Relaxed structures: Pm-3m KMgF3(100) on P213 ZrOS(110)

6 cells of KMgF3(100) on 2 of ZrOS(110), with [010] along [1-10]; the film is strained by +2.2% and −3.7% in the plane and +0.7% along its normal. The learned potential PET-MAD placed the film on the substrate, for up to three pairs of terminations. DFT then relaxed up to 6 Å on each side of the interface, with the rest of the substrate held and the rest of the film rigid, and the same atoms of each slab alone.

The interface (90 F, 30 K, 30 Mg, 40 O, 40 S and 40 Zr atoms), relaxed in r2SCAN+rVV10:
270
Lattice="0 8.0724 0 -11.416 0 0 0 0 53.76" pbc="T T F"
S -6.292 6.307 7.122
S -0.584 6.307 7.122
S -11.142 2.587 7.615
S -5.434 2.587 7.615
O -9.07 5.165 7.893
O -3.362 5.165 7.893
Zr -6.689 0.52 8.141
Zr -0.981 0.52 8.141
O -8.203 1.991 8.434
O -2.495 1.991 8.434
Zr -7.566 4.045 8.453
Zr -1.858 4.045 8.453
Zr -10.346 5.971 9.165
Zr -4.638 5.971 9.165
O -10.777 8.054 9.163
O -5.069 8.054 9.163
O -6.249 4.804 9.83
O -0.541 4.804 9.83
Zr -9.594 1.511 9.868
Zr -3.886 1.511 9.868
S -8.102 7.425 9.919
S -2.394 7.425 9.919
S -9.03 4.021 10.562
S -3.322 4.021 10.562
S -6.206 2.026 11.17
S -0.498 2.026 11.17
O -9.108 1.268 11.884
O -3.4 1.268 11.884
Zr -6.712 4.633 11.877
Zr -1.004 4.633 11.877
S -10.937 6.715 11.879
S -5.229 6.715 11.879
Zr -7.54 0 12.453
Zr -1.832 0 12.453
O -8.022 6.054 12.644
O -2.314 6.054 12.644
O -10.876 4.036 13.134
O -5.168 4.036 13.134
Zr -10.394 2.018 13.326
Zr -4.686 2.018 13.326
O -6.248 0.764 13.898
O -0.54 0.764 13.898
S -8.089 3.367 13.898
S -2.381 3.367 13.898
Zr -9.584 5.482 13.898
Zr -3.876 5.482 13.898
S -9.035 0 14.567
S -3.327 0 14.567
S -6.181 6.054 15.248
S -0.473 6.054 15.248
Zr -6.73 0.572 15.916
Zr -1.022 0.572 15.916
S -10.943 2.687 15.916
S -5.235 2.687 15.916
O -9.102 5.291 15.916
O -3.394 5.291 15.916
Zr -7.54 4.036 16.489
Zr -1.832 4.036 16.489
O -8.022 2.018 16.68
O -2.314 2.018 16.68
O -10.876 0 17.171
O -5.168 0 17.171
Zr -10.394 6.054 17.362
Zr -4.686 6.054 17.362
Zr -9.584 1.446 17.934
Zr -3.876 1.446 17.934
O -6.248 4.8 17.934
O -0.54 4.8 17.934
S -8.089 7.404 17.934
S -2.381 7.404 17.934
S -9.035 4.036 18.603
S -3.327 4.036 18.603
S -6.181 2.018 19.284
S -0.473 2.018 19.284
O -9.102 1.254 19.953
O -3.394 1.254 19.953
Zr -6.73 4.609 19.953
Zr -1.022 4.609 19.953
S -10.943 6.723 19.953
S -5.235 6.723 19.953
Zr -7.54 0 20.525
Zr -1.832 0 20.525
O -8.022 6.054 20.716
O -2.314 6.054 20.716
O -10.876 4.036 21.207
O -5.168 4.036 21.207
Zr -10.397 2.014 21.405
Zr -4.696 2.013 21.39
Zr -9.578 5.476 21.936
Zr -3.871 5.476 21.938
O -6.28 0.788 21.968
O -0.549 0.769 21.994
S -8.091 3.357 21.969
S -2.364 3.362 21.969
S -9.074 0.011 22.65
S -3.332 0.027 22.674
S -6.198 6.118 23.185
S -0.48 6.09 23.3
S -5.266 2.681 23.937
O -9.101 5.326 23.92
O -3.355 5.318 23.907
Zr -6.838 0.605 24.007
Zr -0.993 0.558 24.036
S -10.889 2.629 24.051
Zr -7.486 4.117 24.58
Zr -1.751 4.106 24.609
O -2.22 2.036 24.792
O -7.993 2.042 24.919
Zr -4.741 6.076 25.243
Zr -10.388 6.043 25.344
O -5.347 0.062 25.358
O -11.008 0.002 25.504
Zr -3.899 1.499 25.799
O -6.248 4.975 25.853
O -0.498 4.832 26.027
S -8.202 7.419 26.033
Zr -9.584 1.494 26.198
S -2.595 7.44 26.174
S -3.543 4.018 26.406
S -9.094 4.127 26.527
F -11.289 2.075 27.402
F -4.195 1.557 27.881
F -8.227 1.77 28.026
Mg -0.267 4.043 28.031
F -9.962 0.016 28.281
F -0.307 5.939 28.59
Mg -7.927 7.796 28.562
Mg -0.395 7.825 28.628
Mg -7.978 3.942 28.707
F -5.995 7.878 28.671
F -2.036 3.642 28.827
F -5.995 3.725 28.753
Mg -4.028 3.97 28.752
Mg -4.053 7.817 28.75
F -7.986 5.888 28.945
F -4.016 5.903 28.913
F -2.179 0.157 28.998
F -9.982 3.799 29.04
F -0.169 7.971 30.615
F -8.013 8.067 30.573
K -6.039 1.835 30.671
K -9.875 1.927 30.735
F -7.888 3.734 30.69
F -4.074 3.746 30.693
K -9.909 5.798 30.705
K -2.086 5.805 30.705
K -6.03 5.888 30.677
F -4.163 8.047 30.692
K -2.128 1.941 30.825
F -0.359 3.857 30.86
F -7.919 5.899 32.627
F -4.102 5.897 32.643
F -2.197 7.91 32.634
F -7.903 1.852 32.713
F -4.122 1.858 32.734
F -9.805 3.88 32.747
Mg -7.909 3.867 32.691
F -6.008 3.895 32.688
Mg -4.112 3.871 32.708
Mg -0.302 3.881 32.748
F -0.304 5.921 32.731
F -9.814 7.908 32.701
Mg -7.927 7.921 32.652
F -6.025 7.894 32.654
Mg -4.11 7.919 32.681
Mg -0.291 7.917 32.695
F -0.295 1.839 32.758
F -2.219 3.885 32.788
K -9.816 1.86 34.697
K -6.011 1.86 34.697
K -2.206 1.86 34.697
F -7.914 3.878 34.697
F -4.109 3.878 34.697
F -0.303 3.878 34.697
K -9.816 5.896 34.697
K -6.011 5.896 34.697
K -2.206 5.896 34.697
F -7.914 7.914 34.697
F -4.109 7.914 34.697
F -0.303 7.914 34.697
F -7.914 1.86 36.685
F -4.109 1.86 36.685
F -0.303 1.86 36.685
F -9.816 3.878 36.685
Mg -7.914 3.878 36.685
F -6.011 3.878 36.685
Mg -4.109 3.878 36.685
F -2.206 3.878 36.685
Mg -0.303 3.878 36.685
F -7.914 5.896 36.685
F -4.109 5.896 36.685
F -0.303 5.896 36.685
F -9.816 7.914 36.685
Mg -7.914 7.914 36.685
F -6.011 7.914 36.685
Mg -4.109 7.914 36.685
F -2.206 7.914 36.685
Mg -0.303 7.914 36.685
K -9.816 1.86 38.674
K -6.011 1.86 38.674
K -2.206 1.86 38.674
F -7.914 3.878 38.674
F -4.109 3.878 38.674
F -0.303 3.878 38.674
K -9.816 5.896 38.674
K -6.011 5.896 38.674
K -2.206 5.896 38.674
F -7.914 7.914 38.674
F -4.109 7.914 38.674
F -0.303 7.914 38.674
F -7.914 1.86 40.663
F -4.109 1.86 40.663
F -0.303 1.86 40.663
F -9.816 3.878 40.663
Mg -7.914 3.878 40.663
F -6.011 3.878 40.663
Mg -4.109 3.878 40.663
F -2.206 3.878 40.663
Mg -0.303 3.878 40.663
F -7.914 5.896 40.663
F -4.109 5.896 40.663
F -0.303 5.896 40.663
F -9.816 7.914 40.663
Mg -7.914 7.914 40.663
F -6.011 7.914 40.663
Mg -4.109 7.914 40.663
F -2.206 7.914 40.663
Mg -0.303 7.914 40.663
K -9.819 1.856 42.648
K -6.014 1.856 42.648
K -2.209 1.856 42.648
K -9.819 5.892 42.648
K -6.014 5.892 42.648
K -2.209 5.892 42.648
F -7.915 3.877 42.658
F -4.11 3.877 42.658
F -0.305 3.877 42.658
F -7.915 7.914 42.658
F -4.11 7.914 42.658
F -0.305 7.914 42.658
F -7.916 1.86 44.646
F -4.111 1.86 44.646
F -0.305 1.86 44.646
F -9.819 3.877 44.645
F -6.014 3.877 44.645
F -2.209 3.877 44.645
F -7.916 5.896 44.646
F -4.111 5.896 44.646
F -0.305 5.896 44.646
F -9.819 7.914 44.645
F -6.014 7.914 44.645
F -2.209 7.914 44.645
Mg -7.916 3.878 44.66
Mg -4.111 3.878 44.66
Mg -0.305 3.878 44.66
Mg -7.916 7.914 44.66
Mg -4.111 7.914 44.66
Mg -0.305 7.914 44.66
K -9.817 1.859 46.581
K -6.012 1.859 46.581
K -2.207 1.859 46.581
F -7.917 3.878 46.649
F -4.112 3.878 46.649
F -0.306 3.878 46.649
K -9.817 5.895 46.581
K -6.012 5.895 46.581
K -2.207 5.895 46.581
F -7.917 7.914 46.649
F -4.112 7.914 46.649
F -0.306 7.914 46.649

The strained slab of Pm-3m KMgF3(100) alone (90 F, 30 K and 30 Mg atoms), relaxed in r2SCAN+rVV10:
150
Lattice="0 8.0724 0 -11.416 0 0 0 0 32" pbc="T T F"
F -6.009 3.886 6.95
F -9.811 3.883 6.979
F -2.203 3.885 6.955
F -9.815 7.92 6.956
F -6.01 7.919 6.964
F -2.204 7.922 6.965
F -7.915 1.869 7.135
F -4.112 1.867 7.135
F -0.298 1.865 7.125
F -7.914 5.903 7.132
F -4.108 5.903 7.132
F -0.306 5.901 7.129
Mg -7.909 3.886 7.17
Mg -4.108 3.885 7.169
Mg -0.299 3.884 7.17
Mg -7.913 7.921 7.17
Mg -4.107 7.92 7.171
Mg -0.301 7.92 7.171
K -9.814 1.875 9.064
K -6.007 1.862 9.07
K -2.203 1.864 9.06
F -7.904 3.884 9.116
F -4.109 3.885 9.116
F -0.309 3.886 9.116
K -9.814 5.894 9.065
K -6.008 5.906 9.068
K -2.202 5.902 9.069
F -7.915 7.919 9.116
F -4.107 7.919 9.117
F -0.299 7.919 9.116
F -7.911 1.866 11.104
F -4.107 1.866 11.103
F -0.302 1.867 11.103
F -9.813 3.883 11.092
Mg -7.91 3.885 11.11
F -6.008 3.884 11.101
Mg -4.105 3.885 11.109
F -2.204 3.884 11.099
Mg -0.3 3.885 11.11
F -7.912 5.902 11.105
F -4.106 5.902 11.104
F -0.301 5.902 11.104
F -9.814 7.921 11.101
Mg -7.911 7.921 11.109
F -6.008 7.92 11.097
Mg -4.105 7.921 11.11
F -2.202 7.92 11.097
Mg -0.299 7.922 11.109
K -9.813 1.866 13.098
K -6.007 1.866 13.098
K -2.202 1.866 13.098
F -7.91 3.884 13.098
F -4.105 3.884 13.098
F -0.299 3.884 13.098
K -9.813 5.902 13.098
K -6.007 5.902 13.098
K -2.202 5.902 13.098
F -7.91 7.92 13.098
F -4.105 7.92 13.098
F -0.299 7.92 13.098
F -7.91 1.866 15.087
F -4.105 1.866 15.087
F -0.299 1.866 15.087
F -9.813 3.884 15.087
Mg -7.91 3.884 15.087
F -6.007 3.884 15.087
Mg -4.105 3.884 15.087
F -2.202 3.884 15.087
Mg -0.299 3.884 15.087
F -7.91 5.902 15.087
F -4.105 5.902 15.087
F -0.299 5.902 15.087
F -9.813 7.92 15.087
Mg -7.91 7.92 15.087
F -6.007 7.92 15.087
Mg -4.105 7.92 15.087
F -2.202 7.92 15.087
Mg -0.299 7.92 15.087
K -9.813 1.866 17.076
K -6.007 1.866 17.076
K -2.202 1.866 17.076
F -7.91 3.884 17.076
F -4.105 3.884 17.076
F -0.299 3.884 17.076
K -9.813 5.902 17.076
K -6.007 5.902 17.076
K -2.202 5.902 17.076
F -7.91 7.92 17.076
F -4.105 7.92 17.076
F -0.299 7.92 17.076
F -7.91 1.866 19.065
F -4.105 1.866 19.065
F -0.299 1.866 19.065
F -9.813 3.884 19.065
Mg -7.91 3.884 19.065
F -6.007 3.884 19.065
Mg -4.105 3.884 19.065
F -2.202 3.884 19.065
Mg -0.299 3.884 19.065
F -7.91 5.902 19.065
F -4.105 5.902 19.065
F -0.299 5.902 19.065
F -9.813 7.92 19.065
Mg -7.91 7.92 19.065
F -6.007 7.92 19.065
Mg -4.105 7.92 19.065
F -2.202 7.92 19.065
Mg -0.299 7.92 19.065
K -9.816 1.862 21.049
K -6.01 1.862 21.049
K -2.205 1.862 21.049
K -9.816 5.898 21.049
K -6.01 5.898 21.049
K -2.205 5.898 21.049
F -7.912 3.883 21.059
F -4.106 3.883 21.059
F -0.301 3.883 21.059
F -7.912 7.919 21.059
F -4.106 7.919 21.059
F -0.301 7.919 21.059
F -7.912 1.865 23.047
F -4.107 1.865 23.047
F -0.301 1.865 23.047
F -9.816 3.883 23.046
F -6.01 3.883 23.046
F -2.205 3.883 23.046
F -7.912 5.902 23.047
F -4.107 5.902 23.047
F -0.301 5.902 23.047
F -9.816 7.919 23.046
F -6.01 7.919 23.046
F -2.205 7.919 23.046
Mg -7.912 3.884 23.062
Mg -4.107 3.884 23.062
Mg -0.302 3.884 23.062
Mg -7.912 7.92 23.062
Mg -4.107 7.92 23.062
Mg -0.302 7.92 23.062
K -9.814 1.865 24.983
K -6.008 1.865 24.983
K -2.203 1.865 24.983
K -9.814 5.901 24.983
K -6.008 5.901 24.983
K -2.203 5.901 24.983
F -7.913 3.884 25.05
F -4.108 3.884 25.05
F -0.303 3.884 25.05
F -7.913 7.92 25.05
F -4.108 7.92 25.05
F -0.303 7.92 25.05

The interface (90 F, 30 K, 30 Mg, 40 O, 40 S and 40 Zr atoms), relaxed in r2SCAN+rVV10:
270
Lattice="0 8.0724 0 -11.416 0 0 0 0 53.76" pbc="T T F"
S -6.292 6.307 6.789
S -0.584 6.307 6.789
S -11.142 2.587 7.283
S -5.434 2.587 7.283
O -9.07 5.165 7.561
O -3.362 5.165 7.561
Zr -6.689 0.52 7.808
Zr -0.981 0.52 7.808
O -8.203 1.991 8.101
O -2.495 1.991 8.101
Zr -7.566 4.045 8.12
Zr -1.858 4.045 8.12
Zr -10.346 5.971 8.832
Zr -4.638 5.971 8.832
O -10.777 8.054 8.83
O -5.069 8.054 8.83
Zr -9.594 1.511 9.535
Zr -3.886 1.511 9.535
O -6.249 4.804 9.498
O -0.541 4.804 9.498
S -8.102 7.425 9.587
S -2.394 7.425 9.587
S -9.03 4.021 10.23
S -3.322 4.021 10.23
S -6.206 2.026 10.837
S -0.498 2.026 10.837
Zr -6.712 4.633 11.544
Zr -1.004 4.633 11.544
S -10.937 6.715 11.547
S -5.229 6.715 11.547
O -9.108 1.268 11.551
O -3.4 1.268 11.551
Zr -7.54 0 12.12
Zr -1.832 0 12.12
O -8.022 6.054 12.311
O -2.314 6.054 12.311
O -10.876 4.036 12.802
O -5.168 4.036 12.802
Zr -10.394 2.018 12.993
Zr -4.686 2.018 12.993
O -6.248 0.764 13.566
O -0.54 0.764 13.566
S -8.089 3.367 13.566
S -2.381 3.367 13.566
Zr -9.584 5.482 13.566
Zr -3.876 5.482 13.566
S -9.035 0 14.234
S -3.327 0 14.234
S -6.181 6.054 14.915
S -0.473 6.054 14.915
Zr -6.73 0.572 15.584
Zr -1.022 0.572 15.584
S -10.943 2.687 15.584
S -5.235 2.687 15.584
O -9.102 5.291 15.584
O -3.394 5.291 15.584
Zr -7.54 4.036 16.156
Zr -1.832 4.036 16.156
O -8.022 2.018 16.348
O -2.314 2.018 16.348
O -10.876 0 16.838
O -5.168 0 16.838
Zr -10.394 6.054 17.03
Zr -4.686 6.054 17.03
Zr -9.584 1.446 17.602
Zr -3.876 1.446 17.602
O -6.248 4.8 17.602
O -0.54 4.8 17.602
S -8.089 7.404 17.602
S -2.381 7.404 17.602
S -9.035 4.036 18.271
S -3.327 4.036 18.271
S -6.181 2.018 18.951
S -0.473 2.018 18.951
O -9.102 1.254 19.62
O -3.394 1.254 19.62
Zr -6.73 4.609 19.62
Zr -1.022 4.609 19.62
S -10.943 6.723 19.62
S -5.235 6.723 19.62
Zr -7.54 0 20.192
Zr -1.832 0 20.192
O -8.022 6.054 20.384
O -2.314 6.054 20.384
O -10.876 4.036 20.874
O -5.168 4.036 20.874
Zr -10.386 2.026 21.054
Zr -4.697 2.02 21.05
O -6.262 0.759 21.633
O -0.541 0.76 21.629
S -8.084 3.36 21.647
S -2.377 3.376 21.635
Zr -9.569 5.466 21.623
Zr -3.866 5.468 21.644
S -9.064 0.009 22.331
S -3.342 0.003 22.353
S -6.177 6.079 22.942
S -0.47 6.065 22.935
Zr -0.988 0.504 23.637
S -5.247 2.682 23.583
O -9.096 5.288 23.622
Zr -6.773 0.548 23.668
S -10.921 2.643 23.654
O -3.376 5.306 23.668
O -2.201 2.015 24.333
Zr -7.498 4.113 24.346
Zr -1.759 4.113 24.309
O -7.909 2.038 24.518
Zr -10.388 6.004 25.038
Zr -4.717 6.042 25.043
O -5.327 0.033 25.052
O -11.038 8.051 25.09
Zr -3.817 1.5 25.338
Zr -9.583 1.444 25.57
O -6.204 4.906 25.624
O -0.543 4.928 25.631
S -8.211 7.423 25.744
S -2.602 7.497 25.954
S -3.433 3.806 26.277
S -9.184 3.973 26.284
F -10.029 1.342 27.524
K -0.476 4.089 28.532
K -7.657 4.128 28.845
K -7.827 7.902 28.844
K -0.468 7.906 28.757
F -5.894 1.923 28.882
F -2.265 1.915 28.903
F -9.883 6.064 28.856
F -5.891 6.039 28.962
F -2.239 5.971 28.993
K -4.053 7.966 28.994
K -4.094 3.986 29.125
F -0.225 1.947 30.669
F -7.942 1.964 30.657
Mg -6.003 1.943 30.848
F -9.785 3.928 30.773
Mg -9.812 5.989 30.795
F -9.782 8.066 30.831
Mg -2.158 1.949 30.85
F -6.016 3.97 30.941
F -2.149 3.956 30.94
F -7.902 5.992 30.868
Mg -5.985 6.011 30.917
Mg -2.176 5.978 30.923
F -6.017 8.018 30.94
F -2.164 8.008 30.939
Mg -9.796 1.965 31.002
F -4.085 1.953 31.001
F -4.085 5.989 31.035
F -0.278 6 30.951
F -9.788 1.969 32.907
F -6.075 1.954 32.874
F -2.101 1.95 32.879
K -7.886 4.008 32.887
K -4.082 3.955 32.898
K -0.287 4.005 32.876
F -9.777 5.983 32.861
F -6.027 5.994 32.908
F -2.165 5.985 32.918
K -7.891 7.976 32.891
K -4.079 8.023 32.892
K -0.287 7.974 32.881
Mg -9.794 1.954 34.887
F -7.891 1.954 34.887
Mg -5.989 1.954 34.887
F -4.086 1.954 34.887
Mg -2.183 1.954 34.887
F -0.28 1.954 34.887
F -9.794 3.972 34.887
F -5.989 3.972 34.887
F -2.183 3.972 34.887
Mg -9.794 5.99 34.887
F -7.891 5.99 34.887
Mg -5.989 5.99 34.887
F -4.086 5.99 34.887
Mg -2.183 5.99 34.887
F -0.28 5.99 34.887
F -9.794 8.008 34.887
F -5.989 8.008 34.887
F -2.183 8.008 34.887
F -9.794 1.954 36.876
F -5.989 1.954 36.876
F -2.183 1.954 36.876
K -7.891 3.972 36.876
K -4.086 3.972 36.876
K -0.28 3.972 36.876
F -9.794 5.99 36.876
F -5.989 5.99 36.876
F -2.183 5.99 36.876
K -7.891 8.008 36.876
K -4.086 8.008 36.876
K -0.28 8.008 36.876
Mg -9.794 1.954 38.865
F -7.891 1.954 38.865
Mg -5.989 1.954 38.865
F -4.086 1.954 38.865
Mg -2.183 1.954 38.865
F -0.28 1.954 38.865
F -9.794 3.972 38.865
F -5.989 3.972 38.865
F -2.183 3.972 38.865
Mg -9.794 5.99 38.865
F -7.891 5.99 38.865
Mg -5.989 5.99 38.865
F -4.086 5.99 38.865
Mg -2.183 5.99 38.865
F -0.28 5.99 38.865
F -9.794 8.008 38.865
F -5.989 8.008 38.865
F -2.183 8.008 38.865
F -9.794 1.954 40.853
F -5.989 1.954 40.853
F -2.183 1.954 40.853
K -7.891 3.972 40.853
K -4.086 3.972 40.853
K -0.28 3.972 40.853
F -9.794 5.99 40.853
F -5.989 5.99 40.853
F -2.183 5.99 40.853
K -7.891 8.008 40.853
K -4.086 8.008 40.853
K -0.28 8.008 40.853
Mg -9.794 1.955 42.842
Mg -5.989 1.955 42.842
Mg -2.184 1.955 42.842
F -9.796 3.971 42.846
F -5.99 3.971 42.846
F -2.185 3.971 42.846
Mg -9.794 5.991 42.842
Mg -5.989 5.991 42.842
Mg -2.184 5.991 42.842
F -9.796 8.008 42.846
F -5.99 8.008 42.846
F -2.185 8.008 42.846
F -7.893 1.954 42.853
F -4.088 1.954 42.853
F -0.282 1.954 42.853
F -7.893 5.99 42.853
F -4.088 5.99 42.853
F -0.282 5.99 42.853
F -9.796 1.954 44.834
F -5.991 1.954 44.834
F -2.186 1.954 44.834
F -9.796 5.99 44.834
F -5.991 5.99 44.834
F -2.186 5.99 44.834
K -7.894 3.97 44.877
K -4.089 3.97 44.877
K -0.283 3.97 44.877
K -7.894 8.007 44.877
K -4.089 8.007 44.877
K -0.283 8.007 44.877
Mg -9.796 1.955 46.779
Mg -5.991 1.955 46.779
Mg -2.185 1.955 46.779
F -9.801 3.973 46.808
F -5.996 3.973 46.808
F -2.191 3.973 46.808
Mg -9.796 5.991 46.779
Mg -5.991 5.991 46.779
Mg -2.185 5.991 46.779
F -9.801 8.009 46.808
F -5.996 8.009 46.808
F -2.191 8.009 46.808
F -7.893 1.954 46.994
F -4.087 1.954 46.994
F -0.282 1.954 46.994
F -7.893 5.99 46.994
F -4.087 5.99 46.994
F -0.282 5.99 46.994

The strained slab of Pm-3m KMgF3(100) alone (90 F, 30 K and 30 Mg atoms), relaxed in r2SCAN+rVV10:
150
Lattice="0 8.0724 0 -11.416 0 0 0 0 32" pbc="T T F"
F -9.797 1.948 6.955
F -5.993 1.947 6.956
F -2.188 1.948 6.955
K -7.896 3.964 7.021
K -4.086 3.966 7.021
K -0.283 3.966 7.021
F -9.797 5.984 6.956
F -5.994 5.987 6.955
F -2.186 5.984 6.955
K -7.892 8.002 7.02
K -4.088 8 7.021
K -0.284 8 7.02
Mg -9.797 1.948 8.936
Mg -5.992 1.948 8.937
Mg -2.187 1.948 8.937
Mg -9.797 5.984 8.937
Mg -5.992 5.984 8.937
Mg -2.187 5.984 8.937
F -7.894 1.949 8.964
F -4.089 1.949 8.964
F -0.284 1.945 8.962
F -9.799 3.966 8.955
F -5.993 3.966 8.954
F -2.185 3.966 8.955
F -7.894 5.983 8.965
F -4.089 5.982 8.96
F -0.284 5.986 8.963
F -9.796 8.002 8.955
F -5.992 8.002 8.957
F -2.189 8.002 8.955
F -9.798 1.948 10.944
F -5.992 1.949 10.945
F -2.186 1.948 10.944
F -9.797 5.984 10.944
F -5.99 5.984 10.944
F -2.187 5.984 10.944
K -7.893 3.967 10.953
K -4.088 3.965 10.956
K -0.282 3.964 10.955
K -7.895 8.002 10.954
K -4.089 8.004 10.957
K -0.282 8.003 10.953
Mg -9.796 1.949 12.94
F -7.894 1.949 12.94
Mg -5.991 1.949 12.94
F -4.088 1.949 12.94
Mg -2.186 1.949 12.94
F -0.283 1.949 12.94
F -9.796 3.967 12.94
F -5.991 3.967 12.94
F -2.186 3.967 12.94
Mg -9.796 5.985 12.94
F -7.894 5.985 12.94
Mg -5.991 5.985 12.94
F -4.088 5.985 12.94
Mg -2.186 5.985 12.94
F -0.283 5.985 12.94
F -9.796 8.003 12.94
F -5.991 8.003 12.94
F -2.186 8.003 12.94
F -9.796 1.949 14.929
F -5.991 1.949 14.929
F -2.186 1.949 14.929
K -7.894 3.967 14.929
K -4.088 3.967 14.929
K -0.283 3.967 14.929
F -9.796 5.985 14.929
F -5.991 5.985 14.929
F -2.186 5.985 14.929
K -7.894 8.003 14.929
K -4.088 8.003 14.929
K -0.283 8.003 14.929
Mg -9.796 1.949 16.918
F -7.894 1.949 16.918
Mg -5.991 1.949 16.918
F -4.088 1.949 16.918
Mg -2.186 1.949 16.918
F -0.283 1.949 16.918
F -9.796 3.967 16.918
F -5.991 3.967 16.918
F -2.186 3.967 16.918
Mg -9.796 5.985 16.918
F -7.894 5.985 16.918
Mg -5.991 5.985 16.918
F -4.088 5.985 16.918
Mg -2.186 5.985 16.918
F -0.283 5.985 16.918
F -9.796 8.003 16.918
F -5.991 8.003 16.918
F -2.186 8.003 16.918
F -9.796 1.949 18.907
F -5.991 1.949 18.907
F -2.186 1.949 18.907
K -7.894 3.967 18.907
K -4.088 3.967 18.907
K -0.283 3.967 18.907
F -9.796 5.985 18.907
F -5.991 5.985 18.907
F -2.186 5.985 18.907
K -7.894 8.003 18.907
K -4.088 8.003 18.907
K -0.283 8.003 18.907
Mg -9.797 1.95 20.896
F -7.895 1.948 20.906
Mg -5.991 1.95 20.896
F -4.09 1.948 20.906
Mg -2.186 1.95 20.896
F -0.285 1.948 20.906
F -9.798 3.966 20.9
F -5.993 3.966 20.9
F -2.187 3.966 20.9
Mg -9.797 5.986 20.896
F -7.895 5.984 20.906
Mg -5.991 5.986 20.896
F -4.09 5.984 20.906
Mg -2.186 5.986 20.896
F -0.285 5.984 20.906
F -9.798 8.002 20.9
F -5.993 8.002 20.9
F -2.187 8.002 20.9
F -9.799 1.948 22.887
F -5.993 1.948 22.887
F -2.188 1.948 22.887
K -7.896 3.965 22.931
K -4.091 3.965 22.931
K -0.286 3.965 22.931
F -9.799 5.985 22.887
F -5.993 5.985 22.887
F -2.188 5.985 22.887
K -7.896 8.001 22.931
K -4.091 8.001 22.931
K -0.286 8.001 22.931
Mg -9.798 1.949 24.833
Mg -5.993 1.949 24.833
Mg -2.188 1.949 24.833
Mg -9.798 5.986 24.833
Mg -5.993 5.986 24.833
Mg -2.188 5.986 24.833
F -9.804 3.967 24.862
F -5.998 3.967 24.862
F -2.193 3.967 24.862
F -9.804 8.004 24.862
F -5.998 8.004 24.862
F -2.193 8.004 24.862
F -7.895 1.949 25.048
F -4.09 1.949 25.048
F -0.284 1.949 25.048
F -7.895 5.985 25.048
F -4.09 5.985 25.048
F -0.284 5.985 25.048
